Relaxed structures from a DFT study of these cases:
- an O vacancy with added NH near the interface of amorphous SiO2 on amorphous InGaZnO4
- an O vacancy near the interface of amorphous SiO2 on amorphous InGaZnO4

They can include metastable forms and reference structures, such as a clean host or a free molecule. Learned potentials proposed many of the starting structures, and made any amorphous part.

A periodic cell (Ga20HIn20NO149Si35Zn20, charge +2), relaxed in r2SCAN:
246
Lattice="11 0 0 0 11 0 0 0 26.3236" pbc="T T T"
Si 9.38 10.089 0.156
O 7.71 10.039 0.293
O 4.718 10.244 0.281
O 6.717 1.861 0.419
Zn 0.518 5.734 0.482
O 1.66 7.394 0.527
O 9.913 0.559 0.643
Zn 8.765 2.166 0.643
O 4.611 3.68 0.594
O 1.997 2.403 0.655
O 1.956 10.289 0.722
Ga 6.289 0.134 0.809
In 5.461 5.764 0.929
O 9.611 5.943 0.931
O 6.725 7.447 1.143
O 10.099 8.986 1.109
In 0.88 0.838 1.578
Zn 2.897 3.749 1.88
In 8.734 7.496 1.853
Ga 1.013 8.647 1.878
O 9.013 3.276 2.183
O 1.087 4.744 2.153
O 6.16 10.947 2.638
O 4.359 5.509 2.662
Zn 4.659 9.475 2.725
Ga 10.654 3.726 2.835
O 2.698 8.549 2.868
O 0.027 7.433 3.045
O 6.08 3.065 3.119
O 0.639 10.247 3.104
O 3.572 0.01 3.209
O 0.368 2.058 3.165
O 8.34 8.595 3.544
In 4.86 1.517 3.618
Zn 7.874 2.64 3.578
O 3.222 2.886 3.559
Zn 3.663 7.048 3.652
Ga 5.567 4.689 3.826
Zn 7.607 10.351 3.814
Zn 0.908 5.906 3.885
O 7.071 5.753 3.987
Ga 2.273 10.065 4.067
O 5.181 8.238 4.183
O 8.525 0.961 4.332
O 10.399 4.592 4.504
In 10.627 0.75 4.618
In 10.097 8.261 4.719
Zn 6.982 7.616 4.838
O 2.485 6.222 4.959
Ga 2.613 2.266 5.153
O 1.71 0.657 5.254
In 8.435 5.083 5.447
O 4.805 4.592 5.497
O 7.356 3.242 5.608
O 6.97 9.857 5.616
O 4.333 1.698 5.737
O 2.735 9.193 5.707
O 10.645 9.959 5.769
O 8.703 7.12 5.863
Zn 4.89 8.93 5.983
O 0.289 7.174 6.126
O 1.916 3.586 6.299
Ga 3.194 5.03 6.302
O 10.213 1.932 6.354
Zn 10.914 3.753 6.375
In 8.084 1.447 6.497
Ga 2.012 7.638 6.516
Ga 5.71 3.578 6.773
N 7.59 10.332 6.908
O 6.126 7.687 7.039
In 1.54 10.563 7.089
O 9.519 4.886 7.297
Zn 9.643 9.935 7.443
H 5.919 10.342 7.438
Ga 4.443 1.001 7.541
O 3.09 6.453 7.462
Ga 10.066 6.749 7.489
O 4.919 10.198 7.487
O 6.088 1.879 7.622
O 6.639 4.92 7.717
O 4.013 3.848 7.884
Ga 7.418 8.638 7.929
O 2.659 1.174 7.982
O 1.714 8.761 8.182
O 9.196 8.193 8.319
Ga 2.385 2.98 8.398
O 10.982 10.951 8.433
Zn 10.364 1.752 8.515
O 8.484 2.262 8.479
Zn 5.596 6.523 8.504
O 0.562 3.302 8.734
Ga 7.933 4.049 8.712
O 0.401 6.244 8.769
In 2.311 7.012 9.427
Ga 6.637 1.497 9.474
Ga 10.792 4.764 9.636
O 4.335 7.674 9.581
O 6.88 9.146 9.63
O 4.893 0.718 9.676
Zn 4.773 4.061 9.869
O 6.576 3.314 9.966
O 8.96 4.928 9.959
Zn 0.894 9.63 9.979
In 4.819 9.614 10.002
O 3.063 2.977 10.194
O 6.294 6.142 10.472
O 3.505 5.52 10.566
O 7.607 0.678 10.785
O 2.826 10.125 10.819
O 10.353 10.337 10.937
In 8.4 9.63 10.975
In 3.12 1.129 11.086
O 1.375 8.001 11.091
O 0.524 4.981 11.315
Ga 7.933 5.851 11.276
O 9.747 2.471 11.418
Ga 4.774 6.708 11.382
Zn 2.334 4.246 11.508
O 8.962 7.317 11.69
Ga 10.594 0.893 11.928
In 7.726 2.578 11.876
O 1.267 1.658 12.018
O 4.789 8.527 12.065
O 5.677 2.453 12.337
In 0.146 6.912 12.378
Zn 10.532 3.836 12.591
O 7.61 4.596 12.586
In 2.686 8.946 12.784
O 7.595 9.501 12.89
O 3.584 1.1 13.141
O 4.582 5.726 13.086
O 2.464 4.173 13.439
O 2.204 6.868 13.386
O 9.908 0.056 13.481
Si 5.103 1.527 13.575
O 10.22 5.496 13.64
Zn 8.523 7.903 13.597
Ga 5.764 9.199 13.585
O 5.926 0.128 13.705
O 10.422 8.39 13.726
O 1.359 10.186 13.78
Zn 7.902 0.172 13.936
In 5.982 4.222 13.928
Si 3.123 5.621 13.904
O 8.2 2.096 14.043
In 1.893 2.085 14.052
O 10.833 2.698 14.135
Si 10.837 9.886 14.193
O 6.635 7.729 14.396
O 4.072 9.196 14.537
O 5.126 2.549 14.797
Si 9.458 2.558 14.998
Si 9.76 5.461 15.197
O 8.653 6.658 15.415
O 9.082 4.038 15.549
O 3.431 5.621 15.486
O 6.364 5.295 15.568
Si 6.999 6.732 15.642
O 10.377 10.014 15.755
O 2.109 2.059 16.019
O 0.049 5.698 16.122
Si 4.04 9.682 16.109
O 9.732 1.549 16.225
O 5.385 10.56 16.299
O 7.895 10.779 16.433
O 2.738 10.538 16.498
Si 9.507 0.012 16.679
Si 3.596 5.098 17.024
O 6.636 7.434 17.044
O 4.395 3.719 17.076
O 4.186 8.451 17.13
Si 2.463 1.011 17.164
Si 6.513 0.165 17.262
O 6.308 1.761 17.415
O 2.093 4.947 17.629
Si 0.582 5.519 17.629
Si 5.248 7.493 17.888
O 3.783 1.404 18.04
Si 4.962 2.512 17.96
O 4.465 6.092 17.97
O 1.244 0.921 18.218
O 9.888 10.771 18.217
O 0.573 7.001 18.287
O 10.584 4.556 18.474
O 6.502 10.499 18.741
Si 10.904 0.722 19.065
O 10.057 2.083 19.288
O 5.734 8.05 19.34
O 5.362 3.087 19.43
O 2.615 8.068 19.629
Si 10.339 3.592 19.747
Si 1.146 7.388 19.732
Si 5.874 9.576 19.908
O 4.347 9.95 20.323
O 3.137 4.098 20.396
O 0.283 0.067 20.484
O 0.168 8.435 20.483
O 1.284 6.048 20.619
O 0.663 3.519 20.665
Si 4.706 3.872 20.661
O 9.109 4.136 20.686
O 5.329 5.358 20.891
Si 3.346 8.81 20.875
Si 1.772 4.589 21.077
Si 0.63 9.746 21.326
O 6.704 9.709 21.287
O 2.197 9.579 21.715
O 4.078 7.656 21.778
O 4.9 3.016 22.027
Si 5.046 6.399 22.094
Si 8.803 3.961 22.258
O 7.481 3.088 22.535
O 6.497 6.968 22.506
O 1.938 4.66 22.682
O 10.859 9.834 22.727
O 6.06 0.833 22.806
Si 6.759 10.376 22.776
O 8.924 8.07 22.918
Si 6.064 2.426 22.97
O 10.112 3.342 22.977
O 8.589 5.405 23.05
O 8.344 10.646 23.04
O 4.397 5.527 23.337
Si 7.899 6.882 23.255
Si 9.452 9.54 23.397
Si 2.95 4.992 23.873
O 6.139 9.452 23.944
O 5.732 2.811 24.521
Si 10.577 3.32 24.525
O 0.752 2.215 24.708
O 2.39 6.26 24.739
O 2.98 3.617 24.769
O 7.65 6.897 24.873
O 9.719 9.619 24.989
O 10.929 4.8 25.135
O 2.947 9.012 25.085
O 3.032 0.839 25.169
O 9.166 3.037 25.33
Si 2.245 2.287 25.363
In 8.728 5.167 25.586
In 6.254 8.397 25.646
Si 2.838 7.491 25.692
Si 3.161 10.394 25.942
Si 5.906 3.162 26.082
O 4.399 7.203 26.14
O 6.865 4.489 26.278

A periodic cell (Ga20HIn20NO149Si35Zn20, charge +2), relaxed in r2SCAN:
246
Lattice="11 0 0 0 11 0 0 0 26.3236" pbc="T T T"
Si 9.315 10.109 0.133
O 7.621 9.974 0.208
O 4.703 10.272 0.226
O 6.718 1.897 0.426
Zn 0.477 5.782 0.546
O 1.57 7.465 0.525
O 9.733 0.561 0.591
O 4.655 3.755 0.587
Ga 6.282 0.165 0.748
Zn 8.826 2.179 0.655
O 2.171 2.505 0.74
O 2.013 10.393 0.823
In 5.434 5.797 0.914
O 9.57 6.005 1.004
O 6.655 7.482 1.183
O 10.016 9.03 1.16
In 8.657 7.559 1.907
Ga 0.929 8.76 1.855
Zn 3.041 3.879 1.962
In 1.869 1.012 2.181
O 9.068 3.264 2.236
O 1.113 4.762 2.182
O 6.104 10.871 2.548
Zn 4.658 9.391 2.647
O 4.348 5.411 2.684
O 2.712 8.475 2.82
Ga 10.728 3.671 2.86
O 10.97 7.53 3.089
O 6.05 2.904 3.224
O 0.726 10.255 3.2
O 0.463 2.056 3.319
O 3.524 10.938 3.268
O 3.152 2.549 3.457
Zn 7.905 2.587 3.568
Zn 3.667 6.992 3.671
O 8.193 8.611 3.662
Ga 5.632 4.595 3.798
Zn 0.869 5.978 3.832
Zn 7.521 10.377 3.804
In 4.989 1.278 3.928
O 7.09 5.717 3.918
Ga 2.291 9.847 4.128
O 5.133 8.199 4.215
O 8.56 0.907 4.383
O 10.442 4.624 4.492
In 10.71 0.659 4.658
In 10.006 8.292 4.779
O 2.447 6.188 4.942
Zn 6.868 7.5 4.859
Ga 2.599 2.225 5.203
O 6.037 10.673 5.202
O 1.794 0.562 5.412
In 8.509 5.085 5.383
O 4.857 4.623 5.474
O 7.46 3.285 5.579
O 2.694 9.033 5.711
O 10.375 9.983 5.843
O 4.296 1.836 5.897
O 8.626 7.093 5.883
Zn 4.82 9.103 5.997
O 0.205 7.144 6.127
H 6.374 10.993 6.051
O 10.385 2.007 6.317
O 1.983 3.611 6.298
Zn 0.009 3.862 6.315
Ga 3.235 5.038 6.263
In 8.294 1.535 6.48
Ga 1.922 7.554 6.519
Ga 5.757 3.597 6.763
O 6.213 7.973 6.956
O 9.569 4.903 7.301
In 2.076 10.563 7.284
O 6.244 1.909 7.501
O 3.013 6.408 7.457
Ga 9.999 6.793 7.521
O 4.282 10.192 7.562
Ga 4.608 1.02 7.708
O 6.709 4.972 7.7
Zn 9.871 10.076 7.715
N 7.912 10.819 7.803
O 4.157 3.98 7.941
Ga 7.437 8.957 7.937
O 1.653 8.704 8.206
O 2.834 1.346 8.286
O 9.191 8.306 8.295
Zn 10.649 1.843 8.377
Zn 5.701 6.6 8.382
O 0.35 0.06 8.466
O 8.758 2.344 8.458
Ga 2.567 3.154 8.505
Ga 8.039 4.056 8.648
O 0.741 3.427 8.808
O 0.326 6.358 8.839
Ga 7.128 1.17 9.213
In 2.305 7.029 9.416
O 4.405 7.607 9.485
O 5.214 0.672 9.612
Ga 10.808 4.819 9.644
O 6.842 8.903 9.704
In 4.805 9.595 9.753
O 6.795 3.112 9.855
Zn 5.071 4.03 9.912
O 8.97 4.982 9.948
Zn 0.968 9.651 9.949
O 3.321 3.1 10.308
O 6.165 5.857 10.484
O 3.314 5.674 10.656
O 2.898 10.136 10.698
O 10.354 10.283 10.802
O 7.808 0.562 10.875
In 3.199 1.143 10.903
In 8.444 9.423 10.932
O 1.387 8.075 11.133
Ga 7.88 5.811 11.244
O 0.513 4.987 11.346
Ga 4.716 6.693 11.344
O 9.789 2.498 11.37
Zn 2.354 4.264 11.535
In 7.743 2.587 11.728
O 8.876 7.297 11.685
Ga 10.597 0.873 11.752
O 1.299 1.591 11.873
O 4.76 8.467 12.054
O 5.726 2.457 12.321
In 0.223 6.886 12.405
Zn 10.516 3.839 12.587
O 7.648 4.563 12.577
In 2.711 8.963 12.742
O 7.597 9.43 12.881
O 3.609 1.055 13.007
O 4.568 5.66 13.083
O 9.914 0.035 13.323
O 2.21 6.86 13.409
Si 5.104 1.482 13.498
O 2.426 4.148 13.465
O 5.941 0.089 13.629
Zn 7.918 0.188 13.618
O 10.225 5.496 13.642
Zn 8.52 7.844 13.625
Ga 5.745 9.146 13.551
O 10.407 8.389 13.655
O 1.351 10.199 13.74
In 1.887 1.996 13.925
In 5.991 4.191 13.876
Si 3.115 5.589 13.911
O 8.194 2.053 13.971
O 10.83 2.648 14.081
Si 10.816 9.891 14.113
O 6.621 7.683 14.385
O 4.07 9.209 14.515
O 5.094 2.507 14.726
Si 9.446 2.51 14.939
Si 9.751 5.42 15.191
O 8.64 6.623 15.398
O 9.059 3.992 15.48
O 6.367 5.239 15.539
O 3.421 5.627 15.494
Si 6.981 6.684 15.638
O 10.307 10.018 15.653
O 2.162 2.003 15.897
O 0.015 5.639 16.143
Si 4.039 9.678 16.096
O 9.707 1.524 16.18
O 5.365 10.582 16.273
O 2.72 10.504 16.499
O 7.873 10.745 16.497
Si 9.475 10.989 16.647
O 4.401 3.72 17.044
Si 3.578 5.09 17.023
O 6.622 7.372 17.042
Si 2.463 1.005 17.109
O 4.201 8.437 17.099
Si 6.487 0.169 17.263
O 6.295 1.771 17.392
O 2.078 4.907 17.624
Si 0.564 5.473 17.65
Si 4.953 2.518 17.947
Si 5.235 7.478 17.891
O 3.769 1.411 17.992
O 4.434 6.086 17.978
O 1.223 1.002 18.137
O 9.94 10.742 18.16
O 0.549 6.963 18.288
O 10.578 4.505 18.498
O 6.418 10.526 18.746
Si 10.921 0.71 19.024
O 10.046 2.042 19.307
O 5.72 8.06 19.328
O 5.334 3.086 19.419
O 2.575 8.049 19.631
Si 1.111 7.356 19.739
Si 10.336 3.55 19.783
Si 5.825 9.586 19.916
O 4.293 9.931 20.329
O 0.354 0.022 20.407
O 3.121 4.067 20.419
O 0.127 8.397 20.49
O 1.257 6.008 20.609
O 0.663 3.476 20.694
Si 4.696 3.862 20.669
O 9.118 4.107 20.721
O 5.303 5.355 20.882
Si 3.304 8.784 20.886
Si 1.759 4.564 21.104
Si 0.597 9.72 21.316
O 6.669 9.741 21.279
O 2.151 9.524 21.743
O 4.054 7.636 21.768
O 4.928 3.015 22.027
Si 5.032 6.392 22.093
Si 8.815 3.954 22.301
O 6.488 6.963 22.473
O 7.513 3.045 22.552
O 1.932 4.682 22.702
O 10.781 9.878 22.681
Si 6.7 10.363 22.794
O 6.029 0.833 22.853
O 8.909 8.052 22.901
Si 6.077 2.429 22.991
O 10.141 3.382 23.03
O 8.557 5.402 23.067
O 8.278 10.61 23.11
O 4.392 5.539 23.349
Si 7.871 6.881 23.255
Si 9.417 9.518 23.415
Si 2.94 5.026 23.899
O 6.028 9.404 23.894
O 5.753 2.863 24.527
Si 10.576 3.396 24.592
O 2.379 6.307 24.745
O 0.747 2.311 24.841
O 2.985 3.663 24.798
O 7.599 6.925 24.871
O 9.714 9.534 25
O 2.853 9.064 25.106
O 3.003 0.887 25.186
O 10.916 4.895 25.174
Si 2.258 2.345 25.441
O 9.151 3.137 25.368
In 8.727 5.248 25.627
In 6.207 8.437 25.65
Si 2.772 7.543 25.714
Si 3.13 10.439 25.949
Si 5.947 3.206 26.088
O 4.328 7.265 26.198
O 6.892 4.537 26.309

A periodic cell (Ga20HIn20NO149Si35Zn20, charge +3, net moment 1 μB), relaxed in r2SCAN:
246
Lattice="11 0 0 0 11 0 0 0 26.3236" pbc="T T T"
Si 9.352 10.073 0.153
O 7.682 10.031 0.256
O 4.674 10.243 0.314
O 6.702 1.858 0.399
Zn 0.468 5.711 0.501
O 1.594 7.382 0.527
O 9.883 0.547 0.639
Zn 8.742 2.157 0.603
O 4.588 3.658 0.608
O 1.946 2.4 0.686
Ga 6.266 0.133 0.775
O 1.925 10.295 0.775
In 5.41 5.764 0.906
O 9.56 5.961 0.946
O 6.647 7.477 1.161
O 10.036 8.995 1.165
In 0.814 0.831 1.599
Zn 2.901 3.701 1.911
In 8.656 7.497 1.873
Ga 0.972 8.624 1.887
O 9.066 3.218 2.167
O 1.077 4.715 2.169
O 6.183 10.933 2.606
O 4.337 5.478 2.657
Zn 4.698 9.416 2.69
O 2.698 8.519 2.812
Ga 10.692 3.645 2.859
O 6.115 3.007 3.111
O 10.97 7.445 3.081
O 0.639 10.229 3.162
O 0.424 2.004 3.258
O 3.688 10.905 3.406
Zn 7.915 2.555 3.532
O 3.271 2.824 3.593
Zn 3.636 7.027 3.639
O 8.215 8.568 3.614
In 4.924 1.466 3.682
Ga 5.568 4.635 3.769
Zn 7.642 10.374 3.754
O 7.096 5.682 3.885
Zn 0.857 5.895 3.851
Ga 2.279 9.985 4.06
O 5.153 8.201 4.22
O 8.619 0.918 4.318
O 10.406 4.534 4.513
In 10.732 0.648 4.727
Zn 6.88 7.456 4.801
In 9.995 8.244 4.756
O 2.453 6.169 4.929
Ga 2.686 2.228 5.211
O 1.819 0.601 5.387
In 8.441 5.003 5.371
O 4.879 4.656 5.478
O 7.384 3.177 5.586
O 2.622 9.036 5.628
O 6.646 10.236 5.605
O 4.468 1.833 5.837
O 8.602 7.025 5.87
O 10.398 9.914 5.863
Zn 4.874 9.046 5.968
O 0.169 7.038 6.077
O 1.991 3.579 6.333
Zn 10.99 3.756 6.347
Ga 3.255 5.036 6.273
O 10.316 1.927 6.385
Ga 1.896 7.514 6.402
In 8.229 1.45 6.483
N 7.488 10.4 6.648
Ga 5.717 3.487 6.705
O 6.161 7.79 7.009
In 2.136 10.53 7.233
O 9.495 4.781 7.277
O 2.958 6.411 7.452
Ga 9.967 6.641 7.468
O 4.292 10.14 7.467
Ga 4.628 0.936 7.638
O 6.247 1.821 7.659
O 6.701 4.854 7.673
Ga 7.486 8.811 7.799
Zn 10.552 9.473 7.759
O 4.122 3.953 7.889
O 2.873 1.333 8.147
O 1.491 8.647 8.06
O 9.198 8.204 8.249
H 4.185 8.322 8.255
Zn 10.553 1.686 8.44
Ga 2.483 3.101 8.403
Zn 5.827 6.495 8.427
O 0.467 0.009 8.506
O 8.628 2.189 8.514
Ga 8.054 4.005 8.629
O 0.648 3.327 8.769
O 0.306 6.243 8.782
O 4.297 7.912 9.128
In 2.212 7.037 9.39
Ga 6.817 1.496 9.5
O 6.962 9.278 9.534
O 5.053 0.726 9.71
Ga 10.809 4.731 9.675
Zn 4.911 4.117 9.793
O 8.969 4.971 9.924
O 6.696 3.333 9.952
In 4.948 9.664 10.102
Zn 1.036 9.839 10.148
O 3.198 3.151 10.231
O 6.266 6.239 10.431
O 3.548 5.768 10.559
O 2.942 10.186 10.843
O 10.339 10.455 10.836
O 7.698 0.725 10.905
In 3.176 1.234 10.987
In 8.443 9.644 10.98
O 1.413 8.101 11.083
Ga 7.951 5.902 11.219
O 0.597 5.067 11.312
O 9.793 2.63 11.412
Zn 2.438 4.393 11.511
Ga 4.851 6.607 11.597
O 8.974 7.376 11.639
Ga 10.57 1.004 11.853
O 1.291 1.667 11.93
In 7.77 2.706 11.874
O 4.834 8.469 11.999
O 5.727 2.531 12.366
In 0.174 6.973 12.351
Zn 10.658 3.913 12.628
O 7.563 4.722 12.572
In 2.708 8.992 12.804
O 7.61 9.488 12.885
O 3.61 1.143 13.053
O 4.596 5.653 13.178
O 9.903 0.115 13.391
O 2.421 4.203 13.44
O 2.249 6.896 13.366
Si 5.117 1.545 13.539
O 5.931 0.134 13.617
O 10.25 5.571 13.632
Zn 8.544 7.896 13.593
Ga 5.799 9.209 13.584
O 10.438 8.461 13.656
O 1.361 10.269 13.742
Zn 7.904 0.235 13.822
In 1.896 2.029 13.996
O 8.198 2.161 14.022
In 6.049 4.167 14.024
Si 3.095 5.62 13.954
O 10.851 2.701 14.114
Si 10.828 9.961 14.136
O 6.611 7.697 14.356
O 4.093 9.219 14.493
O 5.125 2.497 14.816
Si 9.472 2.594 14.979
Si 9.781 5.512 15.19
O 8.66 6.706 15.388
O 9.1 4.084 15.503
O 3.391 5.652 15.525
O 6.398 5.3 15.616
Si 7.001 6.753 15.642
O 10.348 10.073 15.686
O 2.116 2.067 15.962
O 0.057 5.731 16.129
Si 4.047 9.705 16.086
O 9.716 1.586 16.206
O 5.396 10.576 16.259
O 2.738 10.557 16.445
O 7.885 10.805 16.438
Si 9.491 0.045 16.658
O 6.626 7.478 17.024
Si 2.459 1.03 17.124
O 4.384 3.743 17.072
Si 3.575 5.117 17.061
O 4.18 8.465 17.094
Si 6.502 0.188 17.257
O 6.297 1.785 17.405
O 2.075 4.958 17.663
Si 0.564 5.535 17.65
Si 5.239 7.522 17.882
O 3.776 1.414 18.003
Si 4.949 2.529 17.956
O 4.46 6.12 17.977
O 1.236 0.948 18.169
O 9.904 10.78 18.18
O 0.549 7.015 18.305
O 10.552 4.566 18.465
O 6.457 10.527 18.735
Si 10.91 0.733 19.039
O 10.05 2.086 19.267
O 5.719 8.081 19.329
O 5.335 3.099 19.428
O 2.59 8.085 19.64
Si 10.315 3.595 19.741
Si 1.123 7.4 19.753
Si 5.849 9.603 19.916
O 4.323 9.96 20.341
O 0.303 0.073 20.448
O 3.114 4.107 20.394
O 0.14 8.443 20.499
O 1.266 6.057 20.634
O 0.64 3.528 20.653
Si 4.682 3.88 20.665
O 9.083 4.131 20.68
O 5.304 5.365 20.9
Si 3.32 8.82 20.893
Si 1.748 4.592 21.081
O 6.69 9.735 21.289
Si 0.607 9.763 21.326
O 2.168 9.582 21.736
O 4.053 7.661 21.786
O 4.876 3.019 22.025
Si 5.016 6.402 22.106
Si 8.778 3.963 22.254
O 7.459 3.086 22.533
O 6.467 6.976 22.516
O 1.914 4.641 22.687
O 10.806 9.882 22.707
O 6.029 0.84 22.821
Si 6.715 10.379 22.793
O 8.903 8.068 22.928
Si 6.039 2.434 22.97
O 10.096 3.354 22.97
O 8.559 5.406 23.052
O 8.292 10.632 23.115
O 4.364 5.53 23.349
Si 7.873 6.882 23.258
Si 9.428 9.537 23.413
Si 2.914 4.994 23.882
O 6.051 9.455 23.939
O 5.703 2.832 24.519
Si 10.544 3.326 24.521
O 0.713 2.22 24.728
O 2.342 6.269 24.73
O 2.936 3.629 24.801
O 7.614 6.9 24.879
O 9.74 9.583 25.005
O 2.885 9.022 25.115
O 2.99 0.844 25.205
O 10.888 4.802 25.151
O 9.119 3.045 25.305
Si 2.203 2.294 25.39
In 8.696 5.173 25.59
In 6.203 8.39 25.628
Si 2.778 7.492 25.695
Si 3.115 10.398 25.973
Si 5.881 3.162 26.081
O 4.343 7.204 26.139
O 6.834 4.493 26.294

A periodic cell (Ga20HIn20NO149Si35Zn20, charge +4, net moment 2 μB), relaxed in r2SCAN:
246
Lattice="11 0 0 0 11 0 0 0 26.3236" pbc="T T T"
Si 9.353 10.072 0.143
O 7.684 10.021 0.271
O 6.691 1.853 0.385
O 4.646 10.231 0.369
Zn 0.483 5.694 0.466
O 1.606 7.366 0.532
Zn 8.727 2.157 0.587
O 4.588 3.661 0.607
Ga 6.258 0.127 0.745
O 9.868 0.544 0.654
O 1.94 2.39 0.681
O 1.899 10.282 0.779
In 5.417 5.757 0.894
O 9.575 5.928 0.93
O 10.051 8.992 1.147
O 6.652 7.473 1.155
In 0.799 0.835 1.594
In 8.675 7.482 1.819
Zn 2.895 3.696 1.893
Ga 0.973 8.626 1.863
O 9.057 3.193 2.168
O 1.073 4.704 2.158
O 4.333 5.494 2.648
Zn 4.671 9.429 2.622
O 6.194 10.956 2.592
Ga 10.681 3.644 2.848
O 2.708 8.532 2.797
O 6.105 3.021 3.097
O 10.98 7.452 3.077
O 0.631 10.231 3.173
O 0.4 1.997 3.261
O 3.703 10.901 3.426
Zn 7.902 2.586 3.539
O 8.243 8.601 3.545
In 4.906 1.487 3.64
O 3.249 2.827 3.592
Zn 3.622 7.032 3.616
Zn 7.742 10.408 3.574
Ga 5.563 4.649 3.755
O 7.103 5.684 3.826
Zn 0.861 5.889 3.816
Ga 2.277 9.989 4.051
O 5.159 8.229 4.214
O 8.574 0.921 4.389
O 10.394 4.541 4.502
In 10.741 0.641 4.733
Zn 6.893 7.478 4.662
In 9.993 8.246 4.746
O 2.441 6.173 4.921
Ga 2.696 2.226 5.222
O 1.829 0.595 5.391
In 8.437 5.063 5.354
O 4.88 4.677 5.467
O 7.382 3.232 5.551
O 2.606 9.011 5.609
O 6.738 10.224 5.667
O 4.494 1.859 5.832
O 8.53 7.093 5.823
O 10.364 9.917 5.871
Zn 4.747 8.932 5.966
O 0.145 7.019 6.074
O 1.994 3.585 6.336
Zn 10.993 3.768 6.324
Ga 3.253 5.04 6.259
O 10.339 1.926 6.389
Ga 1.879 7.493 6.4
In 8.254 1.567 6.479
Ga 5.7 3.483 6.685
N 7.487 10.291 6.661
O 6.101 7.779 7.066
O 9.486 4.79 7.249
In 2.136 10.52 7.236
O 3.01 6.43 7.439
O 4.29 10.134 7.397
Ga 10.024 6.601 7.507
Ga 4.642 0.919 7.63
O 6.307 1.761 7.605
O 6.687 4.84 7.667
Zn 10.556 9.456 7.759
O 4.135 3.942 7.893
Ga 7.482 8.617 7.905
O 1.477 8.621 8.027
O 2.884 1.331 8.116
O 9.225 8.147 8.256
H 4.191 8.401 8.296
Ga 2.492 3.094 8.405
Zn 5.697 6.426 8.422
Zn 10.575 1.669 8.465
O 8.65 2.196 8.506
O 0.475 10.986 8.517
Ga 8.039 4.018 8.643
O 0.654 3.307 8.782
O 0.359 6.187 8.78
O 4.275 7.963 9.16
In 2.225 7.053 9.397
Ga 6.832 1.475 9.482
O 6.996 9.275 9.561
O 5.065 0.71 9.658
Ga 10.82 4.7 9.707
Zn 4.918 4.085 9.823
O 6.703 3.307 9.935
O 8.977 4.997 9.904
O 3.199 3.145 10.236
In 4.98 9.672 10.173
Zn 1.033 9.863 10.199
O 6.252 6.219 10.422
O 3.549 5.769 10.555
O 10.338 10.495 10.849
O 7.686 0.712 10.898
O 2.956 10.198 10.868
In 3.165 1.243 11.022
O 1.407 8.112 11.08
In 8.456 9.664 11.057
Ga 7.945 5.902 11.221
O 0.595 5.068 11.333
O 9.775 2.645 11.412
Zn 2.438 4.396 11.521
Ga 4.853 6.602 11.605
O 8.954 7.385 11.646
Ga 10.566 1.031 11.893
O 1.286 1.697 11.944
In 7.753 2.67 11.898
O 4.851 8.466 12.018
O 5.699 2.514 12.34
In 0.183 6.98 12.367
Zn 10.625 3.93 12.644
O 7.556 4.704 12.558
In 2.712 8.998 12.835
O 7.624 9.498 12.955
O 3.595 1.143 13.079
O 4.598 5.648 13.181
O 9.887 0.122 13.409
O 2.422 4.211 13.448
O 2.256 6.9 13.363
Si 5.11 1.544 13.54
O 5.923 0.134 13.617
O 10.231 5.59 13.639
Zn 8.546 7.88 13.619
Ga 5.804 9.203 13.619
O 10.437 8.47 13.654
O 1.352 10.28 13.735
Zn 7.887 0.223 13.976
In 1.893 2.058 14.02
O 8.187 2.165 14.045
In 6.059 4.175 14.037
Si 3.1 5.624 13.963
O 10.838 2.704 14.109
Si 10.824 9.969 14.142
O 6.597 7.669 14.358
O 4.092 9.21 14.511
O 5.14 2.504 14.81
Si 9.468 2.605 14.992
Si 9.783 5.526 15.206
O 8.659 6.717 15.407
O 9.104 4.096 15.514
O 3.399 5.661 15.531
O 6.412 5.289 15.638
Si 6.997 6.749 15.659
O 10.353 10.074 15.695
O 2.107 2.082 15.982
O 0.069 5.746 16.127
Si 4.044 9.705 16.104
O 9.726 1.593 16.212
O 5.403 10.565 16.258
O 2.739 10.568 16.442
O 7.886 10.826 16.396
Si 9.499 0.053 16.662
O 6.616 7.489 17.028
Si 2.454 1.034 17.136
O 4.384 3.74 17.065
Si 3.577 5.117 17.067
O 4.171 8.472 17.118
Si 6.504 0.187 17.256
O 6.292 1.78 17.406
O 2.076 4.958 17.662
Si 0.57 5.547 17.652
Si 5.235 7.523 17.896
O 3.772 1.417 18.013
Si 4.947 2.532 17.959
O 4.464 6.117 17.983
O 1.226 0.933 18.171
O 9.881 10.787 18.189
O 0.562 7.025 18.306
O 10.549 4.579 18.457
O 6.484 10.512 18.726
Si 10.897 0.74 19.045
O 10.045 2.098 19.255
O 5.726 8.076 19.341
O 5.338 3.113 19.424
O 2.602 8.085 19.648
Si 10.314 3.607 19.731
Si 1.131 7.409 19.757
Si 5.861 9.601 19.916
O 4.335 9.969 20.331
O 3.116 4.127 20.386
O 0.285 0.089 20.459
O 0.15 8.459 20.496
O 0.641 3.535 20.64
O 1.261 6.067 20.643
Si 4.682 3.896 20.659
O 9.082 4.142 20.672
O 5.309 5.379 20.904
Si 3.329 8.834 20.893
Si 1.747 4.599 21.075
O 6.693 9.73 21.296
Si 0.614 9.777 21.325
O 2.178 9.607 21.728
O 4.062 7.68 21.798
O 4.869 3.03 22.018
Si 5.015 6.412 22.11
Si 8.78 3.962 22.243
O 7.455 3.098 22.529
O 6.465 6.98 22.543
O 1.911 4.631 22.684
O 10.818 9.884 22.712
O 6.03 0.849 22.806
Si 6.717 10.39 22.791
O 8.907 8.074 22.919
Si 6.034 2.442 22.956
O 10.094 3.339 22.955
O 8.57 5.404 23.055
O 8.296 10.639 23.11
O 4.358 5.533 23.349
Si 7.886 6.883 23.253
Si 9.432 9.544 23.401
Si 2.913 4.982 23.876
O 6.05 9.492 23.963
O 5.692 2.833 24.508
Si 10.547 3.304 24.503
O 0.713 2.195 24.72
O 2.339 6.25 24.74
O 2.935 3.616 24.798
O 7.643 6.903 24.881
O 9.735 9.59 24.997
O 10.896 4.778 25.134
O 2.884 9.012 25.123
O 2.992 0.83 25.217
O 9.123 3.027 25.291
Si 2.201 2.281 25.382
In 8.705 5.155 25.561
In 6.216 8.365 25.605
Si 2.784 7.477 25.692
Si 3.1 10.385 25.983
Si 5.875 3.162 26.065
O 4.353 7.198 26.13
O 6.838 4.486 26.282
